Relaxed structures from a DFT study of these cases:
- the reaction O-H* + MoCl5 → O-MoCl4* + HCl on hydroxylated monoclinic ZrO2(-111), with 4.5 bridging OH per nm²
- the reaction MoCl5 → MoCl4* + Cl* on hydroxylated monoclinic ZrO2(-111), with 4.5 bridging OH per nm²
- MoCl5 adsorbed on hydroxylated monoclinic ZrO2(-111), with 4.5 bridging OH per nm²

They can include metastable forms and reference structures, such as a clean host or a free molecule. Learned potentials proposed many of the starting structures, and made any amorphous part.

A slab (Cl5H12MoO78Zr36, net moment 1 μB), relaxed in r2SCAN+rVV10 with the first 45 atoms held:
132
Lattice="11.9703 0 0 -4.9808 11.1149 0 0 0 30" pbc="T T F"
H 0.136 2.003 6.001
H 6.455 5.707 6.001
H 0.808 9.414 6
H 7.439 2.71 6.131
H 1.79 6.416 6.131
H -3.862 10.115 6.135
O -0.314 2.757 6.399
O 6.005 6.461 6.4
O 0.357 10.167 6.4
O 7.946 3.331 6.665
O 2.297 7.037 6.664
O -3.355 10.739 6.665
O 10.665 0.424 7.316
O 5.014 4.129 7.315
O -0.636 7.834 7.316
O 4.15 0.677 7.63
O 8.146 0.699 7.563
Zr 9.684 2.355 7.648
O -1.501 4.382 7.631
O 2.496 4.404 7.561
Zr 4.033 6.059 7.648
O -3.154 8.109 7.562
O 4.819 8.087 7.63
Zr -1.617 9.764 7.648
Zr 3.741 2.632 8.046
Zr -1.91 6.337 8.046
Zr 4.411 10.042 8.046
Zr 6.226 0.108 8.101
Zr 0.575 3.813 8.1
Zr 6.894 7.518 8.101
O 1.75 2.014 8.175
O 8.07 5.719 8.178
O 2.42 9.424 8.178
Zr 0.501 0.4 8.405
Zr 6.821 4.106 8.405
Zr 1.17 7.811 8.405
O 5.89 2.14 8.743
O 0.24 5.845 8.743
O 6.559 9.55 8.743
O -0.659 2.231 9.026
O 5.661 5.936 9.027
O 0.01 9.641 9.027
O 8.57 3.07 9.241
O 2.919 6.775 9.241
O -2.731 10.48 9.24
O 3.804 3.027 9.98
O -1.858 6.707 9.989
O 4.478 10.44 9.985
O 6.686 0.207 10.319
O 1.031 3.901 10.311
O 7.35 7.604 10.313
O 0.236 0.309 10.545
O 6.561 4.018 10.543
O 0.909 7.724 10.546
Zr -0.085 5.736 10.84
Zr 5.551 2.04 10.851
Zr 6.229 9.44 10.853
O 4.243 0.46 10.992
O -1.399 4.168 11.024
O 4.91 7.88 11.006
Zr -0.272 2.334 11.16
Zr 6.03 6.043 11.165
Zr 0.386 9.753 11.164
Zr 8.627 3.578 11.279
Zr 2.965 7.27 11.262
Zr -2.678 10.956 11.255
O 4.092 5.437 11.425
O -1.559 9.123 11.414
O 9.754 1.748 11.462
Zr 8.434 0.163 11.568
Zr 2.778 3.862 11.58
Zr -2.886 7.557 11.586
O 1.786 1.868 11.85
O 8.071 5.583 11.885
O 2.452 9.299 11.872
O 7.328 2.01 12.104
O 1.65 5.699 12.108
O -4.002 9.386 12.113
O 4.492 2.854 12.431
O -1.123 6.575 12.437
O 5.206 10.305 12.449
O -0.176 2.829 13.203
O 6.091 6.58 13.198
O 0.445 10.25 13.175
O 3.326 7.38 13.387
O -2.309 11.052 13.378
O 9.041 3.786 13.5
O 8.11 0.074 13.669
O 2.446 3.75 13.681
O -3.196 7.419 13.698
Zr 1.587 1.743 14.001
O 6.515 3.878 13.991
Zr 7.736 5.496 14.045
Zr 2.183 9.215 14.022
O 0.25 0.179 14.213
O 0.924 7.602 14.206
Zr 7.7 2.066 14.274
Zr 2.111 5.794 14.313
Zr -3.574 9.486 14.326
Zr 4.567 3.28 14.391
Zr -1.03 7.018 14.352
Zr 5.247 10.723 14.392
O 5.808 1.489 14.71
O 9.797 1.636 14.834
Zr -1.219 3.499 14.789
O 0.136 5.233 14.795
O 4.153 5.252 14.758
Zr 4.933 7.295 14.787
O -1.463 8.933 14.764
O 6.463 8.943 14.812
Zr -0.674 10.954 14.778
O 3.337 1.737 15.11
O 3.975 9.209 15.095
O -2.385 5.552 15.371
O 0.54 2.551 15.662
O 6.648 6.305 15.693
O 1.025 9.968 15.722
O 8.008 3.465 15.989
O 2.979 6.883 16.003
O -2.681 10.535 16
H 9.458 5.558 16.333
H 1.536 10.553 16.311
H 2.532 7.612 16.45
H 1.856 0.142 16.457
H 0.742 2.614 16.597
H 6.789 6.047 16.618
Cl 7.928 0.837 17.069
Cl 10.381 3.417 17.549
Cl 5.492 3.253 17.586
Mo 7.838 3.234 17.716
Cl 7.879 5.475 18.405
Cl 8.135 2.42 19.838

A slab (Cl5H12MoO78Zr36, net moment 1 μB), relaxed in r2SCAN+rVV10 with the first 45 atoms held:
132
Lattice="11.9703 0 0 -4.9808 11.1149 0 0 0 30" pbc="T T F"
H 0.136 2.003 6.001
H 6.455 5.707 6.001
H 0.808 9.414 6
H 7.439 2.71 6.131
H 1.79 6.416 6.131
H -3.862 10.115 6.135
O -0.314 2.757 6.399
O 6.005 6.461 6.4
O 0.357 10.167 6.4
O 7.946 3.331 6.665
O 2.297 7.037 6.664
O -3.355 10.739 6.665
O 10.665 0.424 7.316
O 5.014 4.129 7.315
O -0.636 7.834 7.316
O 4.15 0.677 7.63
O 8.146 0.699 7.563
Zr 9.684 2.355 7.648
O -1.501 4.382 7.631
O 2.496 4.404 7.561
Zr 4.033 6.059 7.648
O -3.154 8.109 7.562
O 4.819 8.087 7.63
Zr -1.617 9.764 7.648
Zr 3.741 2.632 8.046
Zr -1.91 6.337 8.046
Zr 4.411 10.042 8.046
Zr 6.226 0.108 8.101
Zr 0.575 3.813 8.1
Zr 6.894 7.518 8.101
O 1.75 2.014 8.175
O 8.07 5.719 8.178
O 2.42 9.424 8.178
Zr 0.501 0.4 8.405
Zr 6.821 4.106 8.405
Zr 1.17 7.811 8.405
O 5.89 2.14 8.743
O 0.24 5.845 8.743
O 6.559 9.55 8.743
O -0.659 2.231 9.026
O 5.661 5.936 9.027
O 0.01 9.641 9.027
O 8.57 3.07 9.241
O 2.919 6.775 9.241
O -2.731 10.48 9.24
O 3.792 3.002 9.993
O -1.849 6.717 9.987
O 4.459 10.399 9.992
O 6.682 0.2 10.314
O 1.032 3.895 10.327
O 7.353 7.602 10.325
O 0.25 0.312 10.547
O 6.559 4.015 10.54
O 0.906 7.724 10.541
Zr 5.561 2.035 10.848
Zr 6.227 9.437 10.844
Zr -0.103 5.74 10.873
O 4.238 0.475 11.034
O -1.401 4.161 11.034
O 4.923 7.872 11.064
Zr -0.274 2.336 11.174
Zr 8.624 3.527 11.24
Zr 6.032 6.04 11.175
Zr 0.397 9.75 11.153
Zr 2.955 7.257 11.251
Zr -2.681 10.973 11.274
O 9.74 1.718 11.386
O 4.079 5.437 11.398
O -1.556 9.152 11.425
Zr 8.422 0.157 11.597
Zr 2.771 3.863 11.596
Zr -2.845 7.563 11.582
O 1.78 1.869 11.904
O 8.112 5.553 11.852
O 2.449 9.278 11.874
O 7.302 1.995 12.122
O 1.649 5.7 12.111
O -4 9.397 12.121
O 4.581 2.941 12.446
O 5.243 10.35 12.435
O -1.121 6.597 12.462
O -0.229 2.775 13.208
O 6.087 6.402 13.23
O 0.486 10.302 13.151
O 8.972 3.628 13.387
O 3.31 7.363 13.387
O -2.401 11.085 13.466
O 8.092 0.032 13.685
O 2.435 3.755 13.687
O -3.235 7.407 13.668
Zr 7.887 5.42 13.939
Zr 2.157 9.194 14.038
Zr 1.5 1.771 14.075
O 0.895 7.581 14.211
Zr 2.04 5.765 14.34
Zr -3.588 9.415 14.284
Zr 7.803 2.069 14.362
Zr 4.609 3.278 14.391
Zr 5.249 10.632 14.392
O 6.634 3.9 14.495
Zr -1.101 7.013 14.474
O 0.298 0.092 14.554
O 6.38 8.774 14.626
O 9.848 1.488 14.747
Zr 4.854 7.262 14.722
O -1.527 9.047 14.655
Zr -0.606 11.02 14.721
O 5.852 1.485 14.77
Zr -1.339 3.547 14.805
O 0.139 5.175 14.766
O 4.18 5.225 14.825
O 3.344 1.778 15.06
O -2.371 5.44 15.088
O 3.941 9.175 15.125
O 1.002 9.952 15.718
O 0.384 2.616 15.766
O 6.767 6.443 15.934
O 2.946 6.846 16.006
O 8.8 3.091 16.064
H 7.344 7.229 16.153
O -3.491 8.418 16.307
H 0.652 9.291 16.337
H 0.28 1.984 16.486
H 8.412 3.85 16.512
H 2.503 7.548 16.495
H 6.761 5.904 16.74
Cl -2.048 10.807 17.038
Cl -0.719 7.421 17.132
Mo -2.869 8.547 17.956
Cl 8.384 6.46 18.685
Cl 7.231 9.592 18.799
Cl -1.552 9.122 19.745

A slab (Cl5H12MoO78Zr36, net moment 1 μB), relaxed in r2SCAN+rVV10 with the first 45 atoms held:
132
Lattice="11.9703 0 0 -4.9808 11.1149 0 0 0 30" pbc="T T F"
H 0.136 2.003 6.001
H 6.455 5.707 6.001
H 0.808 9.414 6
H 7.439 2.71 6.131
H 1.79 6.416 6.131
H -3.862 10.115 6.135
O -0.314 2.757 6.399
O 6.005 6.461 6.4
O 0.357 10.167 6.4
O 7.946 3.331 6.665
O 2.297 7.037 6.664
O -3.355 10.739 6.665
O 10.665 0.424 7.316
O 5.014 4.129 7.315
O -0.636 7.834 7.316
O 4.15 0.677 7.63
O 8.146 0.699 7.563
Zr 9.684 2.355 7.648
O -1.501 4.382 7.631
O 2.496 4.404 7.561
Zr 4.033 6.059 7.648
O -3.154 8.109 7.562
O 4.819 8.087 7.63
Zr -1.617 9.764 7.648
Zr 3.741 2.632 8.046
Zr -1.91 6.337 8.046
Zr 4.411 10.042 8.046
Zr 6.226 0.108 8.101
Zr 0.575 3.813 8.1
Zr 6.894 7.518 8.101
O 1.75 2.014 8.175
O 8.07 5.719 8.178
O 2.42 9.424 8.178
Zr 0.501 0.4 8.405
Zr 6.821 4.106 8.405
Zr 1.17 7.811 8.405
O 5.89 2.14 8.743
O 0.24 5.845 8.743
O 6.559 9.55 8.743
O -0.659 2.231 9.026
O 5.661 5.936 9.027
O 0.01 9.641 9.027
O 8.57 3.07 9.241
O 2.919 6.775 9.241
O -2.731 10.48 9.24
O 3.802 3.022 9.975
O -1.855 6.708 9.984
O 4.467 10.435 9.996
O 6.696 0.192 10.318
O 1.019 3.903 10.307
O 7.351 7.588 10.327
O 0.235 0.318 10.541
O 6.57 4.016 10.548
O 0.919 7.737 10.545
Zr 5.566 2.024 10.837
Zr -0.091 5.741 10.839
Zr 6.212 9.451 10.876
O 4.246 0.467 10.992
O 4.915 7.872 11.009
O -1.407 4.168 11.057
Zr -0.275 2.335 11.163
Zr 6.041 6.036 11.176
Zr 0.393 9.761 11.167
Zr -2.682 10.971 11.243
Zr 8.622 3.536 11.284
Zr 2.972 7.272 11.257
O 9.75 1.729 11.44
O 4.092 5.437 11.412
O -1.557 9.138 11.408
Zr 8.456 0.146 11.613
Zr 2.772 3.872 11.557
Zr -2.879 7.573 11.572
O 1.778 1.886 11.847
O 8.114 5.541 11.918
O 2.457 9.305 11.91
O 7.297 1.981 12.112
O 1.65 5.706 12.09
O -3.992 9.408 12.082
O 4.52 2.882 12.411
O -1.109 6.613 12.422
O 5.204 10.286 12.484
O -0.233 2.806 13.212
O 6.092 6.534 13.194
O 0.46 10.274 13.18
O 3.338 7.356 13.381
O -2.31 11.075 13.365
O 8.999 3.572 13.55
O 2.44 3.76 13.653
O -3.223 7.47 13.662
O 8.208 0.131 13.763
Zr 1.547 1.753 13.998
Zr 7.828 5.485 14.046
Zr 2.17 9.198 14.038
O 0.223 0.177 14.128
O 6.542 3.887 14.202
O 0.938 7.601 14.236
Zr 7.64 2.077 14.337
Zr 4.544 3.271 14.345
Zr 2.149 5.808 14.296
Zr -1.076 7.023 14.349
Zr -3.571 9.502 14.281
Zr 5.284 10.657 14.523
O 5.751 1.486 14.748
O -1.488 8.956 14.74
Zr -1.173 3.709 14.784
O 0.18 5.245 14.75
O 4.172 5.231 14.763
Zr 4.964 7.256 14.78
O 6.47 8.897 14.759
Zr -0.71 10.964 14.772
O 3.306 1.764 15.108
O -2.333 5.51 15.071
O 3.977 9.146 15.084
O 9.63 1.628 15.448
O 0.502 2.58 15.627
O 6.69 6.273 15.738
O 0.988 9.966 15.704
O 3.004 6.845 16.011
O -2.727 10.547 15.971
O 7.84 2.75 16.377
H 1.486 10.443 16.388
H 1.747 0.081 16.472
H 7.156 6.643 16.493
H 2.571 7.579 16.462
H 0.643 2.541 16.576
H 7.206 3.152 16.992
Cl 6.054 10.989 17.043
Mo 9.274 1.711 17.441
Cl -1.424 3.845 17.38
Cl 2.941 10.974 17.748
Cl 7.819 2.87 19.021
Cl 10.413 1.484 19.448

A slab (Cl5H12MoO78Zr36, net moment 1 μB), relaxed in r2SCAN+rVV10 with the first 45 atoms held:
132
Lattice="11.9703 0 0 -4.9808 11.1149 0 0 0 30" pbc="T T F"
H 0.136 2.003 6.001
H 6.455 5.707 6.001
H 0.808 9.414 6
H 7.439 2.71 6.131
H 1.79 6.416 6.131
H -3.862 10.115 6.135
O -0.314 2.757 6.399
O 6.005 6.461 6.4
O 0.357 10.167 6.4
O 7.946 3.331 6.665
O 2.297 7.037 6.664
O -3.355 10.739 6.665
O 10.665 0.424 7.316
O 5.014 4.129 7.315
O -0.636 7.834 7.316
O 4.15 0.677 7.63
O 8.146 0.699 7.563
Zr 9.684 2.355 7.648
O -1.501 4.382 7.631
O 2.496 4.404 7.561
Zr 4.033 6.059 7.648
O -3.154 8.109 7.562
O 4.819 8.087 7.63
Zr -1.617 9.764 7.648
Zr 3.741 2.632 8.046
Zr -1.91 6.337 8.046
Zr 4.411 10.042 8.046
Zr 6.226 0.108 8.101
Zr 0.575 3.813 8.1
Zr 6.894 7.518 8.101
O 1.75 2.014 8.175
O 8.07 5.719 8.178
O 2.42 9.424 8.178
Zr 0.501 0.4 8.405
Zr 6.821 4.106 8.405
Zr 1.17 7.811 8.405
O 5.89 2.14 8.743
O 0.24 5.845 8.743
O 6.559 9.55 8.743
O -0.659 2.231 9.026
O 5.661 5.936 9.027
O 0.01 9.641 9.027
O 8.57 3.07 9.241
O 2.919 6.775 9.241
O -2.731 10.48 9.24
O 3.802 3.048 9.968
O -1.85 6.716 9.993
O 4.475 10.431 9.995
O 6.684 0.182 10.307
O 1.032 3.911 10.311
O 7.352 7.606 10.329
O 0.237 0.32 10.543
O 6.559 4.023 10.542
O 0.921 7.733 10.542
Zr 5.554 2.024 10.83
Zr -0.084 5.748 10.839
Zr 6.218 9.45 10.875
O 4.239 0.455 10.968
O -1.398 4.176 11.012
O 4.915 7.876 11.003
Zr -0.29 2.347 11.159
Zr 6.057 6.039 11.207
Zr 0.383 9.753 11.164
Zr -2.682 10.961 11.243
Zr 8.608 3.583 11.261
Zr 2.979 7.276 11.253
O -1.561 9.134 11.419
O 9.76 1.74 11.453
O 4.103 5.435 11.464
Zr 8.443 0.154 11.589
Zr 2.77 3.871 11.557
Zr -2.892 7.554 11.601
O 1.76 1.89 11.863
O 8.119 5.587 11.894
O 2.45 9.294 11.896
O 7.307 1.968 12.051
O 1.664 5.718 12.125
O -3.997 9.407 12.104
O 4.423 2.778 12.395
O -1.066 6.61 12.445
O 5.209 10.316 12.498
O -0.168 2.912 13.236
O 6.147 6.648 13.196
O 0.465 10.28 13.189
O 9.006 3.644 13.371
O 3.39 7.414 13.393
O -2.312 11.087 13.361
O 8.113 0.108 13.7
O 2.468 3.79 13.694
O 6.468 3.914 13.709
O -3.21 7.459 13.704
Zr 1.581 1.764 13.981
Zr 2.2 9.23 14.033
Zr 7.812 5.434 14.115
O 0.24 0.244 14.175
Zr 7.648 2.145 14.223
Zr 4.585 3.295 14.304
Zr 2.298 5.834 14.304
O 0.988 7.567 14.286
Zr -3.569 9.499 14.294
Zr -1.037 7.044 14.358
Zr 5.247 10.783 14.482
Zr -1.385 3.519 14.725
O 4.256 5.263 14.749
O -1.436 8.955 14.677
O 5.795 1.561 14.809
Zr 5.045 7.365 14.776
O 6.481 8.973 14.804
Zr -0.693 10.982 14.77
O 9.667 1.69 14.966
O -2.214 5.455 14.963
O 3.323 1.761 15.072
O 0.328 5.196 15.1
O 3.985 9.257 15.124
O 7.78 3.683 15.742
O 1.042 10.022 15.742
O 0.492 2.47 15.849
O 6.695 6.329 15.75
O -2.641 10.486 15.936
O 3.138 6.898 16.015
H 0.439 5.116 16.069
H 1.532 10.529 16.396
H 8.34 3.634 16.527
H 6.576 5.683 16.455
H 2.689 7.625 16.46
H -3.082 11.078 16.557
Cl 11.265 0.203 17.278
Cl -1.563 3.755 17.357
Mo 0.502 2.336 17.643
Cl 1.68 4.379 17.83
Cl 2.421 1.268 18.279
Cl -0.298 2.336 19.797

A slab (Cl5H12MoO78Zr36, net moment 1 μB), relaxed in r2SCAN+rVV10 with the first 45 atoms held:
132
Lattice="11.9703 0 0 -4.9808 11.1149 0 0 0 30" pbc="T T F"
H 0.136 2.003 6.001
H 6.455 5.707 6.001
H 0.808 9.414 6
H 7.439 2.71 6.131
H 1.79 6.416 6.131
H -3.862 10.115 6.135
O -0.314 2.757 6.399
O 6.005 6.461 6.4
O 0.357 10.167 6.4
O 7.946 3.331 6.665
O 2.297 7.037 6.664
O -3.355 10.739 6.665
O 10.665 0.424 7.316
O 5.014 4.129 7.315
O -0.636 7.834 7.316
O 4.15 0.677 7.63
O 8.146 0.699 7.563
Zr 9.684 2.355 7.648
O -1.501 4.382 7.631
O 2.496 4.404 7.561
Zr 4.033 6.059 7.648
O -3.154 8.109 7.562
O 4.819 8.087 7.63
Zr -1.617 9.764 7.648
Zr 3.741 2.632 8.046
Zr -1.91 6.337 8.046
Zr 4.411 10.042 8.046
Zr 6.226 0.108 8.101
Zr 0.575 3.813 8.1
Zr 6.894 7.518 8.101
O 1.75 2.014 8.175
O 8.07 5.719 8.178
O 2.42 9.424 8.178
Zr 0.501 0.4 8.405
Zr 6.821 4.106 8.405
Zr 1.17 7.811 8.405
O 5.89 2.14 8.743
O 0.24 5.845 8.743
O 6.559 9.55 8.743
O -0.659 2.231 9.026
O 5.661 5.936 9.027
O 0.01 9.641 9.027
O 8.57 3.07 9.241
O 2.919 6.775 9.241
O -2.731 10.48 9.24
O 3.799 3.016 9.979
O -1.855 6.714 9.989
O 4.474 10.427 9.991
O 6.687 0.193 10.314
O 1.026 3.902 10.312
O 7.353 7.607 10.321
O 0.236 0.312 10.545
O 6.566 4.02 10.546
O 0.91 7.726 10.546
Zr 5.556 2.03 10.835
Zr -0.091 5.741 10.847
Zr 6.23 9.443 10.86
O 4.248 0.462 11.011
O -1.406 4.168 11.029
O 4.914 7.88 11.011
Zr -0.277 2.336 11.164
Zr 6.036 6.047 11.172
Zr 0.388 9.749 11.172
Zr 8.625 3.558 11.27
Zr 2.967 7.265 11.262
Zr -2.681 10.963 11.258
O 9.745 1.731 11.441
O 4.093 5.435 11.413
O -1.56 9.134 11.41
Zr 8.433 0.146 11.575
Zr 2.772 3.87 11.571
Zr -2.875 7.572 11.587
O 1.785 1.873 11.856
O 8.1 5.576 11.882
O 2.45 9.288 11.884
O 7.301 1.988 12.1
O 1.651 5.701 12.105
O -4 9.403 12.113
O 4.534 2.89 12.416
O -1.115 6.591 12.445
O 5.212 10.307 12.469
O -0.198 2.842 13.193
O 6.093 6.558 13.196
O 0.439 10.222 13.195
O 3.341 7.36 13.391
O -2.308 11.063 13.39
O 8.967 3.658 13.461
O 8.105 0.057 13.681
O 2.456 3.749 13.664
O -3.213 7.457 13.69
Zr 1.566 1.761 14.008
Zr 7.848 5.496 14.015
Zr 2.182 9.181 14.033
O 0.24 0.185 14.226
O 6.567 3.886 14.228
Zr 7.714 2.049 14.255
Zr 2.13 5.793 14.324
O 0.933 7.582 14.257
Zr -3.563 9.497 14.333
Zr 4.575 3.262 14.356
Zr -1.064 6.966 14.39
Zr 5.242 10.729 14.42
O 5.793 1.468 14.748
Zr -1.238 3.579 14.78
O 0.191 5.21 14.82
O 4.179 5.225 14.781
Zr 4.972 7.267 14.788
O -1.475 8.92 14.794
Zr -0.679 10.945 14.795
O 9.741 1.645 14.879
O 6.487 8.932 14.87
O 3.327 1.756 15.117
O -2.341 5.434 15.115
O 3.993 9.181 15.082
O 0.502 2.557 15.663
O 6.697 6.228 15.744
O 1.063 9.981 15.75
O 3.02 6.865 16.018
O -2.671 10.554 16.015
H 7.216 3.787 16.303
H 1.865 0.178 16.445
O 7.719 2.956 16.366
H 1.582 10.51 16.372
H 7.178 6.618 16.481
H 2.574 7.602 16.452
H 0.785 2.752 16.558
Cl 8.652 0.375 17.383
Cl 10.358 3.438 17.546
Mo 8.146 2.516 18.243
Cl 6.052 1.72 18.729
Cl 7.433 4.667 18.706
Cl 9.122 2.148 20.229

A slab (Cl5H12MoO78Zr36, net moment 1 μB), relaxed in r2SCAN+rVV10 with the first 45 atoms held:
132
Lattice="11.9703 0 0 -4.9808 11.1149 0 0 0 30" pbc="T T F"
H 0.136 2.003 6.001
H 6.455 5.707 6.001
H 0.808 9.414 6
H 7.439 2.71 6.131
H 1.79 6.416 6.131
H -3.862 10.115 6.135
O -0.314 2.757 6.399
O 6.005 6.461 6.4
O 0.357 10.167 6.4
O 7.946 3.331 6.665
O 2.297 7.037 6.664
O -3.355 10.739 6.665
O 10.665 0.424 7.316
O 5.014 4.129 7.315
O -0.636 7.834 7.316
O 4.15 0.677 7.63
O 8.146 0.699 7.563
Zr 9.684 2.355 7.648
O -1.501 4.382 7.631
O 2.496 4.404 7.561
Zr 4.033 6.059 7.648
O -3.154 8.109 7.562
O 4.819 8.087 7.63
Zr -1.617 9.764 7.648
Zr 3.741 2.632 8.046
Zr -1.91 6.337 8.046
Zr 4.411 10.042 8.046
Zr 6.226 0.108 8.101
Zr 0.575 3.813 8.1
Zr 6.894 7.518 8.101
O 1.75 2.014 8.175
O 8.07 5.719 8.178
O 2.42 9.424 8.178
Zr 0.501 0.4 8.405
Zr 6.821 4.106 8.405
Zr 1.17 7.811 8.405
O 5.89 2.14 8.743
O 0.24 5.845 8.743
O 6.559 9.55 8.743
O -0.659 2.231 9.026
O 5.661 5.936 9.027
O 0.01 9.641 9.027
O 8.57 3.07 9.241
O 2.919 6.775 9.241
O -2.731 10.48 9.24
O 3.792 3.002 9.993
O -1.85 6.718 9.987
O 4.459 10.399 9.992
O 6.682 0.2 10.314
O 1.032 3.895 10.327
O 7.353 7.602 10.325
O 0.25 0.312 10.547
O 6.559 4.015 10.54
O 0.906 7.724 10.542
Zr 5.561 2.035 10.848
Zr 6.226 9.437 10.844
Zr -0.103 5.74 10.873
O 4.239 0.475 11.035
O -1.401 4.161 11.034
O 4.923 7.872 11.064
Zr -0.274 2.336 11.174
Zr 8.624 3.527 11.24
Zr 6.032 6.04 11.175
Zr 0.397 9.75 11.154
Zr 2.955 7.257 11.251
Zr -2.68 10.973 11.274
O 9.74 1.718 11.386
O 4.079 5.437 11.398
O -1.556 9.152 11.426
Zr 8.422 0.157 11.597
Zr 2.771 3.863 11.596
Zr -2.844 7.563 11.582
O 1.78 1.869 11.904
O 8.113 5.553 11.853
O 2.449 9.278 11.874
O 7.302 1.995 12.122
O 1.649 5.7 12.111
O -4 9.396 12.121
O 4.581 2.94 12.446
O 5.244 10.351 12.435
O -1.121 6.597 12.462
O -0.229 2.774 13.208
O 6.087 6.402 13.23
O 0.486 10.301 13.152
O 8.971 3.627 13.388
O 3.309 7.363 13.387
O -2.402 11.085 13.466
O 8.092 0.032 13.685
O 2.435 3.754 13.687
O -3.235 7.407 13.669
Zr 7.886 5.42 13.939
Zr 2.157 9.194 14.038
Zr 1.5 1.771 14.075
O 0.894 7.581 14.212
Zr 2.039 5.765 14.34
Zr -3.588 9.415 14.282
Zr 7.803 2.069 14.362
Zr 4.609 3.278 14.391
Zr 5.249 10.631 14.392
O 6.634 3.9 14.496
Zr -1.101 7.013 14.475
O 0.298 0.092 14.557
O 6.38 8.774 14.625
O 9.848 1.488 14.748
Zr 4.854 7.262 14.722
O -1.528 9.049 14.657
Zr -0.606 11.02 14.722
O 5.851 1.485 14.77
Zr -1.339 3.547 14.805
O 0.139 5.175 14.767
O 4.18 5.225 14.824
O 3.343 1.778 15.06
O -2.37 5.439 15.088
O 3.941 9.175 15.126
O 1.004 9.952 15.718
O 0.384 2.616 15.766
O 6.77 6.445 15.934
O 2.946 6.846 16.006
O 8.799 3.091 16.064
H 7.344 7.235 16.147
O -3.491 8.429 16.309
H 0.654 9.293 16.339
H 0.278 1.982 16.484
H 8.409 3.85 16.512
H 2.502 7.548 16.495
H 6.769 5.913 16.744
Cl -2.03 10.81 17.048
Cl -0.725 7.417 17.132
Mo -2.868 8.556 17.958
Cl 8.37 6.474 18.686
Cl 7.244 9.615 18.804
Cl -1.545 9.108 19.751

A slab (H12O78Zr36), relaxed in r2SCAN+rVV10 with the first 45 atoms held:
126
Lattice="11.9703 0 0 -4.9808 11.1149 0 0 0 30" pbc="T T F"
H 0.136 2.003 6.001
H 6.455 5.707 6.001
H 0.808 9.414 6
H 7.439 2.71 6.131
H 1.79 6.416 6.131
H -3.862 10.115 6.135
O -0.314 2.757 6.399
O 6.005 6.461 6.4
O 0.357 10.167 6.4
O 7.946 3.331 6.665
O 2.297 7.037 6.664
O -3.355 10.739 6.665
O 10.665 0.424 7.316
O 5.014 4.129 7.315
O -0.636 7.834 7.316
O 4.15 0.677 7.63
O 8.146 0.699 7.563
Zr 9.684 2.355 7.648
O -1.501 4.382 7.631
O 2.496 4.404 7.561
Zr 4.033 6.059 7.648
O -3.154 8.109 7.562
O 4.819 8.087 7.63
Zr -1.617 9.764 7.648
Zr 3.741 2.632 8.046
Zr -1.91 6.337 8.046
Zr 4.411 10.042 8.046
Zr 6.226 0.108 8.101
Zr 0.575 3.813 8.1
Zr 6.894 7.518 8.101
O 1.75 2.014 8.175
O 8.07 5.719 8.178
O 2.42 9.424 8.178
Zr 0.501 0.4 8.405
Zr 6.821 4.106 8.405
Zr 1.17 7.811 8.405
O 5.89 2.14 8.743
O 0.24 5.845 8.743
O 6.559 9.55 8.743
O -0.659 2.231 9.026
O 5.661 5.936 9.027
O 0.01 9.641 9.027
O 8.57 3.07 9.241
O 2.919 6.775 9.241
O -2.731 10.48 9.24
O 3.804 3.034 9.976
O -1.856 6.727 9.992
O 4.468 10.424 9.993
O 6.684 0.199 10.32
O 1.043 3.903 10.311
O 7.351 7.609 10.321
O 0.241 0.306 10.547
O 6.552 4.024 10.54
O 0.917 7.735 10.548
Zr 5.566 2.033 10.841
Zr -0.088 5.739 10.837
Zr 6.229 9.44 10.851
O 4.236 0.457 10.98
O -1.388 4.172 10.962
O 4.917 7.873 11.026
Zr -0.287 2.339 11.157
Zr 8.618 3.591 11.249
Zr 6.042 6.041 11.193
Zr 0.381 9.757 11.169
Zr 2.971 7.268 11.266
Zr -2.678 10.956 11.261
O 9.748 1.741 11.423
O -1.557 9.129 11.443
O 4.097 5.428 11.455
Zr 8.431 0.183 11.588
Zr 2.766 3.861 11.567
Zr -2.893 7.545 11.606
O 1.762 1.874 11.879
O 8.079 5.597 11.885
O 2.449 9.301 11.896
O 7.323 2.013 12.083
O 1.653 5.713 12.109
O -4.003 9.383 12.135
O 4.455 2.799 12.413
O -1.11 6.573 12.446
O 5.218 10.313 12.454
O -0.25 2.786 13.204
O 6.123 6.578 13.228
O 0.458 10.316 13.193
O 9.137 3.79 13.305
O 3.359 7.383 13.404
O -2.327 11.067 13.395
O 8.13 0.102 13.703
O 2.433 3.765 13.685
O -3.176 7.406 13.732
O 6.492 3.908 13.851
Zr 1.519 1.771 14.012
Zr 2.218 9.251 14.021
Zr 7.815 5.408 14.102
O 0.954 7.639 14.227
O 0.263 0.176 14.302
Zr 7.718 2.2 14.327
Zr 4.564 3.278 14.327
Zr 2.121 5.806 14.315
Zr -3.547 9.474 14.337
Zr -0.987 7.031 14.357
Zr 5.259 10.7 14.394
Zr -1.38 3.478 14.777
O 0.18 5.234 14.814
O 4.182 5.217 14.82
Zr 4.982 7.27 14.778
O 6.489 8.901 14.832
O -1.432 8.96 14.765
Zr -0.691 10.977 14.78
O 5.843 1.599 14.916
O 9.818 1.558 14.943
O 3.313 1.76 15.098
O 3.99 9.207 15.13
O -2.262 5.639 15.411
O 8.405 3.598 15.619
O 0.41 2.588 15.762
O 6.679 6.22 15.784
O 1.061 10.027 15.754
O 2.98 6.857 16.029
O -2.647 10.535 16.028
H 0.927 3.254 16.226
H 9.304 5.384 16.25
H 1.564 10.646 16.293
H 1.867 0.162 16.429
H 6.498 5.535 16.436
H 2.526 7.612 16.421
